Relaxed surfaces of LaRu2SiC (Cmcm)

Miller indices refer to the conventional cell with roughly a = 4.0 Å, b = 11.2 Å, c = 7.2 Å. A slab's termination, or an adsorbate's site, needn't be the most stable one. Unless it was free, the lattice is the bulk crystal's, which may come from another functional.

A (112) slab with La4Ru2 beyond the crystal's formula (C8La12Ru18Si8), relaxed in r2SCAN:
46
Lattice="5.9152 0 0 2.7184 10.4257 0 0 0 28.9323" pbc="T T F"
La 0.546 1.629 8.143
La 7.394 7.843 8.265
Ru 3.229 9.697 8.823
Ru 4.166 7.586 9.89
Si 2.902 5.519 10.2
C 4.443 2.273 10.316
Ru 2.78 3.067 10.392
La 5.933 10.273 10.44
C 5.922 7.4 10.452
Ru 6.147 1.447 10.725
La 5.76 4.666 10.661
Ru 7.587 7.267 11.295
Si 2.964 9.42 11.269
Si 1.488 2.703 12.531
Ru 2.804 4.848 12.519
Ru 1.473 0.225 13.041
La 4.676 7.433 13.011
C 5.91 9.915 13.148
La 4.413 1.965 13.24
C 4.559 4.701 13.178
Ru 7.617 9.172 13.305
Si 7.608 6.703 13.789
Ru 6.277 4.55 13.909
Ru 1.476 2.155 15.023
Si 0.145 0.001 15.143
Ru 2.854 7.958 15.628
La 3.34 4.74 15.692
C 3.194 2.003 15.754
C 4.561 7.215 15.785
Ru 6.28 6.479 15.891
La 5.795 9.697 15.921
Ru 4.949 1.857 16.413
Si 6.265 4.001 16.402
Ru 2.884 9.863 17.637
Si 7.507 7.71 17.663
Ru 1.606 5.258 18.207
La 1.993 2.038 18.271
Ru 4.973 3.638 18.54
La 4.538 6.857 18.492
C 4.549 9.73 18.48
C 3.309 4.432 18.617
Si 4.851 1.186 18.732
Ru 6.305 9.545 19.043
Ru 7.242 7.434 20.109
La 3.077 9.287 20.667
La 7.206 5.076 20.789

A (112) slab with La4Si2 beyond the crystal's formula (C8La12Ru16Si10), relaxed in r2SCAN:
46
Lattice="5.9152 0 0 2.7184 10.4257 0 0 0 30.9859" pbc="T T F"
La 0.596 0.26 8.249
Ru 2.841 0.04 9.617
Si 4.399 8.395 9.93
C 7.355 10.247 10.095
La 4.445 2.587 10.283
La 7.284 7.542 10.425
Si 1.586 1.739 10.956
Ru 3.049 10.05 11.029
Ru 4.203 7.563 12.126
Si 2.976 5.522 12.535
Ru 2.834 3.052 12.637
La 6.007 10.202 12.735
C 5.958 7.382 12.769
C 4.543 2.265 12.883
Ru 6.239 1.519 13.039
La 5.844 4.662 13.055
Si 3.05 9.434 13.498
Ru 7.636 7.291 13.579
Ru 2.822 4.86 14.831
Si 1.5 2.715 14.892
Ru 1.477 0.245 15.372
La 4.702 7.459 15.352
C 4.556 4.717 15.493
C 5.915 9.93 15.493
La 4.41 1.976 15.634
Ru 7.635 9.19 15.613
Si 7.612 6.72 16.094
Ru 6.29 4.575 16.155
Ru 1.476 2.144 17.407
Si 0.146 0.001 17.488
La 3.268 4.772 17.931
Ru 2.873 7.916 17.947
C 4.568 7.17 18.103
C 3.154 2.052 18.217
Ru 6.278 6.383 18.349
La 5.823 9.659 18.251
Si 6.135 3.913 18.451
Ru 4.909 1.871 18.86
Si 7.526 7.696 20.03
Ru 2.866 9.81 19.957
La 1.827 1.893 20.561
La 4.667 6.847 20.703
C 4.475 9.613 20.891
Si 4.713 1.04 21.056
Ru 6.271 9.395 21.369
La 2.601 9.175 22.737

A (112) slab with La2 beyond the crystal's formula (C8La10Ru16Si8), relaxed in r2SCAN:
42
Lattice="5.9152 0 0 2.7184 10.4257 0 0 0 26.3288" pbc="T T F"
La 4.557 2.759 7.815
C 5.878 5.011 7.773
Ru 4.18 5.763 8.077
La 7.162 7.277 8.12
Ru 1.735 4.442 8.167
Si 1.485 2.138 8.709
Ru 4.207 7.546 9.92
Si 2.811 5.474 10.097
C 4.514 2.163 10.443
La 5.931 10.202 10.42
Ru 2.833 2.981 10.461
C 5.965 7.505 10.525
Ru 6.232 1.448 10.638
La 5.768 4.718 10.676
Si 3.016 9.47 11.194
Ru 7.663 7.343 11.258
Ru 2.817 4.867 12.471
Si 1.471 2.694 12.558
Ru 1.471 0.244 13.017
La 4.696 7.463 13.032
C 4.556 4.717 13.164
C 5.915 9.93 13.164
La 4.416 1.972 13.297
Ru 7.641 9.191 13.312
Si 7.641 6.74 13.771
Ru 6.295 4.568 13.857
Ru 1.449 2.091 15.071
Si 2.9 10.39 15.134
La 3.344 4.717 15.653
Ru 2.88 7.987 15.691
C 3.147 1.93 15.804
Ru 6.279 6.454 15.868
C 4.598 7.272 15.886
La 5.899 9.658 15.909
Si 6.301 3.96 16.232
Ru 4.905 1.889 16.409
Si 7.627 7.297 17.619
La 1.95 2.157 18.209
Ru 1.462 4.993 18.162
Ru 4.932 3.672 18.252
La 4.555 6.676 18.514
C 3.234 4.424 18.556

A (112) slab with La6Ru4 beyond the crystal's formula (C14La20Ru32Si14), relaxed in r2SCAN:
80
Lattice="5.9152 0 0 -0.4783 20.8514 0 0 0 26.3288" pbc="T T F"
C 2.711 15.182 7.847
La 1.411 12.839 7.886
La 0.747 1.552 8.026
La 3.901 17.601 7.982
Ru 1.003 15.948 8.096
Ru 4.48 14.622 8.221
La 1.717 8.231 8.324
Si 4.223 12.26 8.757
Ru 0.229 20.224 8.759
Ru 3.286 9.872 8.881
Ru 1.002 17.981 9.667
Ru 4.175 7.627 10.011
Si 5.517 15.853 10.075
La 2.846 20.664 10.248
C 4.492 2.295 10.297
Si 2.91 5.567 10.251
Ru 2.821 3.104 10.371
C 2.744 17.902 10.38
C 0.032 7.426 10.519
Ru 5.508 13.332 10.494
Ru 0.271 1.475 10.649
La 5.776 4.684 10.566
La 0.036 10.221 10.626
C 1.307 12.609 10.595
La 2.564 15.07 10.678
Ru 2.994 11.859 10.795
Si -0.159 19.865 11.147
Ru 4.431 17.721 11.161
Si 2.963 9.416 11.33
Ru 1.673 7.281 11.403
Si 1.507 2.691 12.427
Ru 5.54 15.274 12.446
Ru 2.801 4.855 12.552
Si 4.18 13.127 12.653
Ru 1.522 0.225 12.901
La 1.52 17.865 12.896
C 2.762 20.353 13.003
La 4.675 7.431 13.125
Ru 4.156 10.659 13.13
La 4.437 2.004 13.203
C 4.556 4.717 13.164
C 1.359 15.143 13.164
Ru 4.478 19.627 13.199
C -0.044 9.933 13.326
Ru 1.675 9.21 13.427
La 1.198 12.421 13.433
Si 4.453 17.159 13.676
Ru 0.396 4.58 13.777
Si 1.69 6.744 13.902
Ru 3.094 15.012 13.883
Ru 1.523 2.153 14.926
Si 0.234 0.019 14.999
Si 2.878 10.422 15.182
Ru 4.203 12.565 15.168
Ru -0.276 18.427 15.533
Ru 2.926 7.959 15.68
La 0.155 15.216 15.651
C 1.412 17.677 15.734
La 2.682 20.065 15.703
C 3.165 2.009 15.81
La 3.336 4.751 15.763
Ru 3.125 16.954 15.835
C -0.026 12.384 15.949
Ru 0.376 6.331 15.958
C 4.62 7.14 16.032
Si 0.287 3.868 16.077
La -0.128 9.622 16.081
Ru 4.937 1.808 16.317
Si 3.116 14.433 16.253
Ru 1.716 12.305 16.661
Ru 5.348 20.414 17.447
Ru 2.49 10.062 17.57
Si 4.41 18.027 17.572
La 1.48 1.204 18.004
Ru 4.153 15.664 18.108
Ru 1.715 14.338 18.233
La 2.45 7.882 18.303
La 4.732 12.685 18.347
La 1.307 17.447 18.442
C 0.007 15.105 18.482

A (112) slab with C2La8Ru4 beyond the crystal's formula (C16La22Ru32Si14), relaxed in r2SCAN:
84
Lattice="10.7743 0 0 -2.9849 11.4476 0 0 0 28.9323" pbc="T T F"
La 1.278 4.963 8.522
La 6.655 5.515 8.555
La 3.421 10.347 9.084
Ru 5.629 9.407 9.88
Ru 6.609 3.46 10.051
Si 4.268 4.365 10.105
C 7.028 1.596 10.35
La 9.67 2.326 10.321
C 0.383 7.694 10.31
C 1.621 1.739 10.4
C 5.731 7.607 10.376
La 8.447 8.289 10.374
La 4.282 1.376 10.641
Ru 1.903 3.638 10.624
Ru 0.024 5.842 10.647
Ru 0.67 9.507 10.584
La 3.05 7.177 10.783
Ru -1.459 11.386 10.794
Si 8.405 5.146 11.141
Ru 5.957 5.957 11.207
Si 6.948 10.922 11.322
Ru 7.392 0.09 11.363
Ru 2.466 10.046 12.425
Ru 3.963 4.246 12.481
Si 1.578 5.012 12.652
Si 0.03 10.73 12.663
Ru -0.834 4.321 12.903
La 6.918 3.075 13.012
C 4.224 2.499 13.149
C 9.607 2.483 13.081
C 8.133 8.206 13.098
La 5.441 8.822 13.058
Ru -2.366 10.063 13.054
Ru 7.812 6.366 13.208
C 2.756 8.324 13.163
Ru 9.301 0.658 13.322
La 1.511 1.944 13.293
La 0.051 7.669 13.251
Si 5.451 5.781 13.774
Ru 4.516 0.801 13.875
Ru 3.022 6.597 13.864
Si 6.967 0.135 13.953
Si 9.266 5.502 14.979
Ru 0.943 4.836 15.058
Ru -0.548 10.488 15.068
Si 7.797 11.304 15.158
La 3.948 3.693 15.64
Ru 6.932 4.979 15.61
La 2.423 9.416 15.682
Ru 5.436 10.719 15.725
C 1.235 3.139 15.783
C -0.282 8.761 15.77
C 5.116 8.879 15.834
La 9.315 2.562 15.92
C 6.626 3.154 15.851
Ru 4.84 7.022 15.878
La 7.807 8.263 15.874
Ru 6.293 1.316 16.029
Si 3.881 0.625 16.28
Si 2.444 6.355 16.269
Ru 1.496 1.391 16.451
Ru 0.008 7.039 16.507
Ru 8.841 5.548 17.57
Si 6.3 6.163 17.61
Ru 7.291 11.128 17.725
Si 7.828 0.491 17.791
Ru 3.933 5.699 18.138
La -0.576 9.908 18.15
Ru 3.556 1.999 18.308
La 1.177 4.261 18.291
Ru 1.804 7.578 18.348
Ru 2.45 11.243 18.285
C 3.838 3.898 18.532
La 6.563 3.312 18.611
C 9.205 4.041 18.583
La 4.802 8.796 18.558
C 2.091 9.39 18.622
C 7.517 9.478 18.556
Si 1.191 1.273 18.828
Ru 9.624 2.178 18.881
Ru 7.619 7.678 19.052
La -0.947 6.738 19.849
La 9.578 0.122 20.377
La 4.181 0.674 20.411

A (112) slab with C2La8Ru4 beyond the crystal's formula (C16La22Ru32Si14), relaxed in r2SCAN:
84
Lattice="5.9152 0 0 -0.4783 20.8514 0 0 0 28.9323" pbc="T T F"
La 1.086 2.079 8.393
La 5.121 18.666 8.503
La 2.752 5.826 9.181
Ru 4.239 7.664 9.964
Ru 0.997 17.913 9.992
C 4.469 2.195 10.216
Si -0.256 15.843 10.235
La 0.131 10.127 10.323
C 2.876 17.831 10.258
Ru 2.761 2.947 10.374
C 0.154 7.327 10.411
C 1.364 12.578 10.44
La 2.614 15.016 10.544
La 2.728 20.619 10.499
Ru 5.571 13.381 10.588
Ru 0.24 1.417 10.704
La 5.633 4.666 10.829
Ru 3.109 11.929 10.798
Si 3.051 9.523 11.239
Ru 4.415 17.686 11.249
Ru 1.756 7.345 11.305
Si -0.202 19.859 11.283
Si 1.463 2.726 12.538
Ru 2.758 4.878 12.456
Ru 5.548 15.281 12.521
Si 4.202 13.167 12.642
La 4.7 7.462 12.992
Ru 4.223 10.675 13.026
La 1.485 17.858 13.02
Ru 1.479 0.251 13.077
C 0.015 9.926 13.12
C 4.484 4.711 13.173
La 1.221 12.395 13.249
C 1.389 15.143 13.157
C 2.72 20.344 13.157
La 4.414 1.954 13.265
Ru 1.729 9.192 13.284
Ru 4.422 19.586 13.337
Si 1.693 6.7 13.769
Si 4.412 17.141 13.804
Ru 0.317 4.532 13.899
Ru 3.094 14.997 13.876
Ru 1.52 2.173 15.034
Si 2.863 10.415 15.129
Ru 4.18 12.559 15.056
Si 0.145 0.004 15.163
Ru 2.852 7.97 15.595
Ru -0.369 18.364 15.648
La 3.339 4.75 15.667
La 0.138 15.161 15.683
C 3.268 1.993 15.759
C 4.554 7.212 15.775
C -0.03 12.413 15.776
C 1.344 17.63 15.812
Ru 0.358 6.454 15.855
La -0.126 9.698 15.913
Ru 3.052 16.88 15.907
La 2.574 20.094 15.941
Si 3.072 14.389 16.29
Si 0.375 3.978 16.394
Ru 1.726 12.275 16.412
Ru 4.995 1.826 16.476
Si 1.562 7.696 17.649
Ru -0.397 20.211 17.628
Ru 2.86 9.869 17.683
Si 4.223 18.033 17.694
La 2.119 2.039 18.103
Ru 4.165 15.627 18.134
Ru 1.597 5.287 18.229
Ru 1.703 14.175 18.344
La 4.546 6.937 18.433
La 4.66 12.54 18.388
C -0.005 14.978 18.492
C 1.206 20.229 18.522
Ru 4.992 3.757 18.558
La 1.228 17.429 18.609
C 3.284 4.51 18.717
C 4.398 9.725 18.675
Si 1.615 11.713 18.697
Ru 0.362 9.643 18.94
Ru 3.036 19.892 18.968
La 5 0.878 19.752
La 2.153 8.889 20.429
La 0.751 4.626 20.539

A (112) slab with La4Ru2 beyond the crystal's formula (C18La22Ru38Si18), relaxed in r2SCAN:
96
Lattice="5.9152 0 0 -0.4783 20.8514 0 0 0 28.9323" pbc="T T F"
La 4.63 2.396 7.846
C -0.045 4.74 7.832
La 1.166 7.045 7.988
Ru 4.166 5.51 8.084
Ru 1.74 4.201 8.209
La 4.47 18.653 8.274
Si 1.526 1.822 8.713
Ru 0.122 20.287 8.843
Ru 4.176 7.555 9.807
Ru 1 18.023 9.963
Si 2.807 5.441 10.072
Si -0.246 15.966 10.241
La 0.05 10.222 10.317
Ru 2.811 2.907 10.443
C 0.03 7.504 10.374
C 1.34 12.635 10.415
C 4.526 2.18 10.54
La 2.609 15.054 10.55
C 2.777 17.815 10.46
Ru 5.563 13.463 10.567
La 2.775 20.63 10.58
La 5.753 4.675 10.679
Ru 0.301 1.427 10.75
Ru 3.067 11.948 10.793
Ru 1.722 7.331 11.145
Si 3.036 9.475 11.106
Ru 4.417 17.7 11.337
Si -0.208 19.841 11.292
Ru 2.805 4.846 12.426
Ru 5.561 15.29 12.53
Si 1.474 2.7 12.6
Si 4.198 13.173 12.625
La 4.691 7.463 12.921
Ru 4.196 10.668 12.975
Ru 1.46 0.214 13.106
C 4.547 4.71 13.138
C 0.002 9.933 13.056
La 1.498 17.856 13.062
Ru 1.717 9.191 13.204
La 1.212 12.4 13.235
C 1.395 15.151 13.182
La 4.417 1.958 13.335
C 2.714 20.336 13.256
Ru 4.435 19.595 13.385
Si 1.7 6.708 13.675
Si 4.431 17.153 13.847
Ru 0.349 4.56 13.878
Ru 3.107 15.004 13.891
Ru 4.167 12.551 15.041
Ru 1.488 2.145 15.055
Si 2.844 10.403 15.086
Si -0.341 20.847 15.257
Ru 2.839 7.961 15.547
La 3.336 4.747 15.597
C 4.561 7.219 15.676
La 0.147 15.156 15.697
Ru -0.358 18.365 15.729
C 3.206 1.995 15.795
Ru 0.377 6.49 15.827
C -0.035 12.405 15.75
La -0.138 9.7 15.871
C 1.357 17.623 15.876
Ru 3.079 16.888 15.957
La 2.584 20.093 16.012
Si 0.363 4.005 16.332
Si 3.076 14.383 16.307
Ru 1.713 12.266 16.402
Ru 4.948 1.859 16.506
Si 1.567 7.715 17.64
Ru 2.857 9.856 17.595
Si 4.239 18.081 17.826
Ru -0.363 20.225 17.787
Ru 4.208 15.608 18.139
Ru 1.537 5.277 18.182
La 1.999 2.03 18.254
C 3.227 4.524 18.393
La 4.499 6.926 18.353
La 4.665 12.502 18.382
Ru 1.711 14.093 18.365
Ru 4.941 3.797 18.489
C 4.497 9.741 18.472
C 0.02 14.921 18.518
La 1.309 17.334 18.616
C 1.329 20.051 18.558
Si 1.605 11.59 18.691
Si 4.946 1.264 18.86
Ru 0.359 9.532 18.97
Ru 3.099 20.001 19.125
Ru 1.237 7.269 20.09
Si 0.312 4.883 20.22
Ru 0.097 2.504 20.723
La 2.805 8.903 20.658
Ru 3.586 1.194 20.848
La 0.193 20.511 20.944
C 1.883 1.965 21.101
La 3.123 4.308 21.086

A (112) slab with La4 beyond the crystal's formula (C8La12Ru16Si8), relaxed in r2SCAN:
44
Lattice="5.9152 0 0 2.7184 10.4257 0 0 0 30.9859" pbc="T T F"
La 3.737 9.392 8.528
Ru 2.924 0.047 9.658
La 4.577 2.232 10.123
C 7.435 9.911 10.164
La 6.961 7.417 10.493
Si 1.674 1.661 11.025
Ru 3.143 9.892 11.123
Ru 4.114 7.63 12.109
Si 2.938 5.533 12.504
Ru 2.862 3.037 12.659
C 4.565 2.261 12.82
C 5.836 7.394 12.808
La 6.068 10.182 12.795
Ru 6.259 1.476 12.998
La 5.809 4.64 13.015
Ru 7.553 7.262 13.58
Si 3.049 9.447 13.58
Si 1.525 2.697 14.843
Ru 2.81 4.865 14.837
Ru 1.486 0.27 15.369
La 4.669 7.443 15.356
C 4.556 4.717 15.493
C 5.915 9.93 15.493
La 4.443 1.992 15.63
Ru 7.626 9.165 15.617
Ru 6.302 4.57 16.149
Si 7.587 6.738 16.143
Ru 1.559 2.172 17.406
Si 2.867 10.414 17.406
La 3.303 4.795 17.97
Ru 2.853 7.959 17.988
C 3.276 2.041 18.177
C 4.547 7.174 18.166
La 5.762 9.678 18.191
Ru 6.25 6.398 18.327
Si 6.174 3.902 18.482
Ru 4.998 1.805 18.877
Ru 2.772 9.968 19.863
Si 7.438 7.774 19.961
La 2.151 2.018 20.493
C 4.395 9.95 20.822
La 4.535 7.203 20.863
Ru 6.188 9.387 21.328
La 5.374 0.043 22.458

A (112) slab with C2La10Ru4 beyond the crystal's formula (C16La24Ru32Si14), relaxed in r2SCAN:
86
Lattice="10.7743 0 0 -2.9849 11.4476 0 0 0 28.9323" pbc="T T F"
La 2.885 2.83 8.143
La 6.338 5.814 8.428
La -0.066 5.516 8.455
La 3.343 10.314 9.163
Ru 6.797 3.499 9.918
Ru 5.601 9.339 9.868
C 7.14 1.652 10.284
Ru 2.014 3.667 10.336
Si 4.53 4.279 10.261
C 1.734 1.738 10.371
La 9.779 2.366 10.373
C 5.693 7.574 10.432
C 0.332 7.775 10.407
La 8.38 8.298 10.386
Ru 0.596 9.573 10.513
La 2.995 7.069 10.683
Ru -0.035 5.846 10.762
Ru -1.373 11.386 10.774
La 4.479 1.313 10.891
Si 8.354 5.118 11.115
Ru 7.545 0.151 11.291
Ru 5.973 5.928 11.269
Si 7.002 10.92 11.308
Ru 2.451 9.995 12.424
Ru 3.852 4.227 12.505
Si 1.535 4.982 12.598
Si 0.071 10.695 12.709
La 6.892 3.077 12.983
Ru -0.888 4.326 12.967
La 5.423 8.822 13.036
C 9.588 2.486 13.122
C 8.14 8.203 13.131
C 2.754 8.278 13.094
Ru -2.337 10.06 13.056
La 1.492 1.931 13.228
C 4.182 2.522 13.226
Ru 7.835 6.363 13.244
Ru 9.321 0.651 13.342
La 0.045 7.67 13.288
Si 6.923 0.084 13.825
Si 5.424 5.786 13.769
Ru 3 6.56 13.828
Ru 4.506 0.816 13.924
Ru 0.953 4.821 15.008
Si 9.31 5.553 15.107
Ru -0.526 10.525 15.104
Si 7.824 11.299 15.163
Ru 6.912 4.986 15.591
La 2.429 9.415 15.644
C 1.277 3.115 15.707
La 3.967 3.707 15.704
Ru 5.414 10.722 15.689
C 6.645 3.152 15.81
C -0.28 8.807 15.838
C 5.108 8.882 15.802
La 9.341 2.56 15.949
Ru 4.811 7.025 15.877
La 7.825 8.263 15.897
Ru 6.346 1.311 15.965
Si 2.403 6.39 16.224
Si 3.924 0.656 16.335
Ru 1.607 1.41 16.428
Ru 0.023 7.09 16.508
Ru 8.688 5.486 17.642
Si 6.246 6.164 17.624
Ru 7.275 11.157 17.664
Si 7.879 0.519 17.818
La 0.98 4.324 18.042
Ru 3.847 5.699 18.159
La -0.522 10.016 18.249
Ru 2.509 11.239 18.171
Ru 1.878 7.512 18.419
La 4.869 8.787 18.547
C 2.142 9.31 18.525
C 7.555 9.511 18.5
Ru 3.445 1.97 18.596
La 6.454 3.272 18.56
C 3.724 3.899 18.561
C 9.093 3.985 18.649
Si 0.929 1.359 18.671
Ru 9.436 2.138 19.014
Ru 7.647 7.745 19.064
La -0.869 6.771 19.77
La 5.524 0.121 20.477
La 6.91 11.271 20.505
La 2.574 2.808 20.789

A (112) slab with C2La6Ru4 beyond the crystal's formula (C16La20Ru32Si14), relaxed in r2SCAN:
82
Lattice="10.7743 0 0 -2.9849 11.4476 0 0 0 26.3288" pbc="T T F"
C 3.302 7.014 7.79
La 0.799 7.649 7.775
C 4.868 0.925 7.892
La 2.438 1.798 7.913
La 7.346 0.653 8.1
Ru 4.81 2.876 8.055
Ru 3.229 5.121 8.134
La 5.775 6.358 8.092
Ru 3.597 8.854 8.093
Ru 1.735 10.561 8.375
Si 0.948 4.8 8.742
Ru 6.865 3.515 9.858
Ru 5.46 9.286 9.911
Si 4.497 4.329 10.065
Si 3.189 10.07 10.221
La 9.924 2.525 10.435
C 0.219 7.725 10.38
La 8.358 8.276 10.432
Ru 0.531 9.592 10.366
C 1.79 1.796 10.476
C 7.302 1.835 10.483
Ru 2.088 3.669 10.461
C 5.776 7.552 10.494
Ru -0.022 5.846 10.61
La 2.995 7.043 10.66
La 4.582 1.309 10.756
Ru -1.386 11.406 10.764
Si 8.416 5.166 11.122
Ru 6.024 5.854 11.202
Si 6.99 10.908 11.242
Ru 7.602 0.186 11.283
Ru 3.913 4.208 12.437
Si 1.488 4.971 12.546
Ru 2.411 9.936 12.459
Si 0.053 10.711 12.677
La 6.926 3.083 13.016
Ru -0.902 4.362 12.971
La 5.419 8.786 13.052
Ru -2.368 10.079 13.081
C 4.222 2.505 13.164
C 9.609 2.505 13.164
Ru 7.827 6.38 13.247
C 2.729 8.229 13.164
C 8.117 8.229 13.164
La 1.518 1.928 13.313
La 0.04 7.673 13.277
Ru 9.346 0.649 13.358
Si 5.406 5.748 13.651
Si 6.955 0.04 13.783
Ru 4.531 0.803 13.891
Ru 3.048 6.523 13.87
Ru 0.842 4.825 15.045
Si 9.243 5.551 15.086
Ru -0.566 10.604 15.127
Si 7.817 11.293 15.207
La 3.862 3.702 15.573
Ru 6.845 5.052 15.565
La 2.463 9.416 15.668
Ru 5.481 10.613 15.719
C 1.141 3.176 15.846
C -0.318 8.906 15.835
Ru 6.356 1.342 15.867
La 9.294 2.486 15.894
C 6.654 3.215 15.853
La 7.875 8.182 15.897
C 5.24 8.733 15.949
Ru 4.928 6.866 15.963
Si 2.27 6.388 16.107
Si 3.947 0.682 16.264
Ru -0.002 7.172 16.418
Ru 1.579 1.496 16.471
Si 7.496 0.211 17.587
Ru 3.724 5.898 17.954
La 1.098 4.358 18.229
Ru 1.862 7.604 18.236
La -0.317 10.101 18.237
Ru 2.23 11.338 18.195
Ru 3.634 2.135 18.274
La 6.005 3.213 18.416
C 3.576 4.086 18.437
C 2.157 9.444 18.539
La 4.66 8.81 18.554

A (112) slab with La4Ru2 beyond the crystal's formula (C16La20Ru34Si16), relaxed in r2SCAN:
86
Lattice="10.7743 0 0 -2.9849 11.4476 0 0 0 26.3288" pbc="T T F"
C 4.765 1.275 7.785
La 2.234 1.981 7.826
C 3.266 6.939 7.815
La 0.729 7.671 7.856
La 7.297 0.694 8.089
Ru 5.05 3.101 8.111
La 5.85 6.37 8.051
Ru 3.56 8.786 8.072
Ru 3.054 5.11 8.217
Ru 1.694 10.86 8.16
Si 0.668 4.732 8.689
Si -0.587 10.529 8.737
Ru 8.958 4.844 8.967
Ru 6.954 3.612 9.732
Ru 5.364 9.255 9.914
Si 4.447 4.374 10.075
Si 3.016 10.108 10.067
La 9.874 2.509 10.432
La 8.388 8.234 10.378
C 1.725 1.891 10.466
C 7.232 1.888 10.477
Ru 2.015 3.737 10.451
C 5.778 7.531 10.474
C 0.312 7.642 10.535
Ru 0.614 9.483 10.483
Ru 1.474 0.051 10.664
La 4.482 1.329 10.678
Ru 0.023 5.819 10.723
La 3.03 7.053 10.69
Ru 7.521 0.195 11.212
Ru 6.041 5.842 11.202
Si 6.92 10.889 11.2
Si 8.47 5.261 11.261
Ru 3.924 4.215 12.453
Ru 2.439 9.943 12.454
Si 1.525 4.98 12.617
Si -0.004 10.71 12.602
La 6.916 3.061 13.005
Ru -0.864 4.358 13.019
La 5.419 8.771 12.989
Ru -2.377 10.075 13.017
C 4.222 2.505 13.164
C 9.609 2.505 13.164
C 2.729 8.229 13.164
C 8.117 8.229 13.164
Ru 9.308 0.653 13.31
La 1.528 1.95 13.323
Ru 7.836 6.383 13.312
La 0.04 7.688 13.34
Si 6.919 0.031 13.712
Si 5.463 5.749 13.727
Ru 4.52 0.796 13.876
Ru 3.02 6.515 13.875
Ru 0.923 4.816 15.117
Si 9.313 5.57 15.129
Ru -0.582 10.616 15.127
Si 7.763 11.198 15.067
La 2.429 9.406 15.639
Ru 5.436 10.639 15.606
La 3.961 3.682 15.651
Ru 6.97 4.96 15.665
Ru 4.845 6.975 15.846
C 5.147 8.817 15.794
Ru 6.429 1.274 15.878
La 9.344 2.502 15.897
C 1.211 3.123 15.852
C 6.719 3.12 15.863
C -0.319 8.928 15.855
La 7.845 8.225 15.951
Si 3.996 0.637 16.254
Si 2.443 6.351 16.262
Ru 0.094 7.204 16.415
Ru 1.49 1.399 16.597
Ru 10.26 0.167 17.362
Si 7.775 0.279 17.64
Si 6.046 5.93 17.592
Ru 2.405 11.349 18.112
Ru 3.394 1.91 18.218
La 1.147 4.317 18.239
Ru 3.765 5.598 18.168
Ru 1.899 7.673 18.257
La -0.391 10.088 18.278
La 6.209 3.03 18.503
C 3.679 3.736 18.544
La 4.73 8.788 18.473
C 2.193 9.519 18.514

A (112) slab with La2 beyond the crystal's formula (C18La20Ru36Si18), relaxed in r2SCAN:
92
Lattice="5.9152 0 0 -0.4783 20.8514 0 0 0 27.5229" pbc="T T F"
Ru 2.245 20.806 8.085
Si 1.041 18.741 8.327
La 4.674 2.427 8.372
C 0.033 4.825 8.436
La 1.352 13.211 8.362
C 2.676 15.473 8.409
La 1.207 7.109 8.623
Ru 0.983 16.283 8.58
La 3.925 17.891 8.63
C 4.03 20.609 8.56
Ru 4.224 5.543 8.659
Ru 1.785 4.223 8.823
Ru 4.436 14.857 8.752
Si 1.656 1.792 9.304
Si 4.207 12.575 9.26
Ru -0.212 20.497 9.349
Ru 4.2 7.519 10.439
Si 5.538 15.943 10.641
Ru 0.971 18.038 10.592
Si 2.832 5.432 10.672
La 0.029 10.189 10.912
C 0.054 7.479 11.009
C 1.323 12.595 10.978
Ru 5.566 13.433 11.001
Ru 2.834 2.943 11.096
La 2.822 20.612 11.07
C 4.551 2.222 11.17
Ru 3.044 11.876 11.181
C 2.733 17.894 11.229
La 5.772 4.68 11.273
La 2.576 15.15 11.266
Ru 0.347 1.488 11.359
Si 3.029 9.467 11.704
Ru 1.748 7.325 11.76
Si -0.166 19.885 11.869
Ru 4.434 17.74 11.961
Ru 5.55 15.31 13.045
Ru 2.823 4.862 13.057
Si 4.204 13.151 13.107
Si 1.483 2.711 13.234
La 4.699 7.464 13.54
Ru 4.211 10.675 13.54
C 0.022 9.925 13.628
Ru 1.46 0.25 13.717
La 1.49 17.899 13.725
C 4.556 4.717 13.761
Ru 1.737 9.185 13.806
La 1.228 12.387 13.797
C 1.359 15.143 13.761
C 2.696 20.361 13.895
La 4.413 1.971 13.982
Ru 4.423 19.611 13.983
Si 1.713 6.723 14.289
Si 4.43 17.135 14.416
Ru 0.374 4.572 14.465
Ru 3.083 14.976 14.478
Ru 4.2 12.546 15.562
Si 2.884 10.401 15.654
Ru 1.449 2.11 15.763
Si -0.31 20.819 15.819
La 3.34 4.755 16.25
Ru 2.85 7.947 16.164
C -0.014 12.392 16.294
La 0.143 15.136 16.257
Ru -0.325 18.41 16.342
Ru 0.362 6.491 16.427
C 4.561 7.213 16.353
C 3.143 1.956 16.514
La -0.103 9.675 16.452
Ru 3.067 16.853 16.521
C 1.396 17.691 16.545
La 2.69 20.098 16.611
Si 0.365 4.003 16.851
Ru 1.747 12.248 16.931
Si 3.096 14.343 16.882
Ru 4.912 1.915 17.084
Si 1.541 7.643 18.219
Ru 2.931 9.789 18.174
Si 4.426 17.712 18.263
Ru 1.412 5.212 18.7
Ru 4.197 15.429 18.771
La 1.99 2.326 18.9
Ru 4.888 3.892 18.864
La 4.708 12.395 18.893
Ru 1.735 14.004 18.943
C 4.604 9.678 18.963
C 3.164 4.609 19.087
C 0.043 14.813 19.114
La 4.438 7.008 19.151
Si 1.678 11.545 19.196
La 1.367 17.075 19.161
Ru 0.473 9.48 19.438
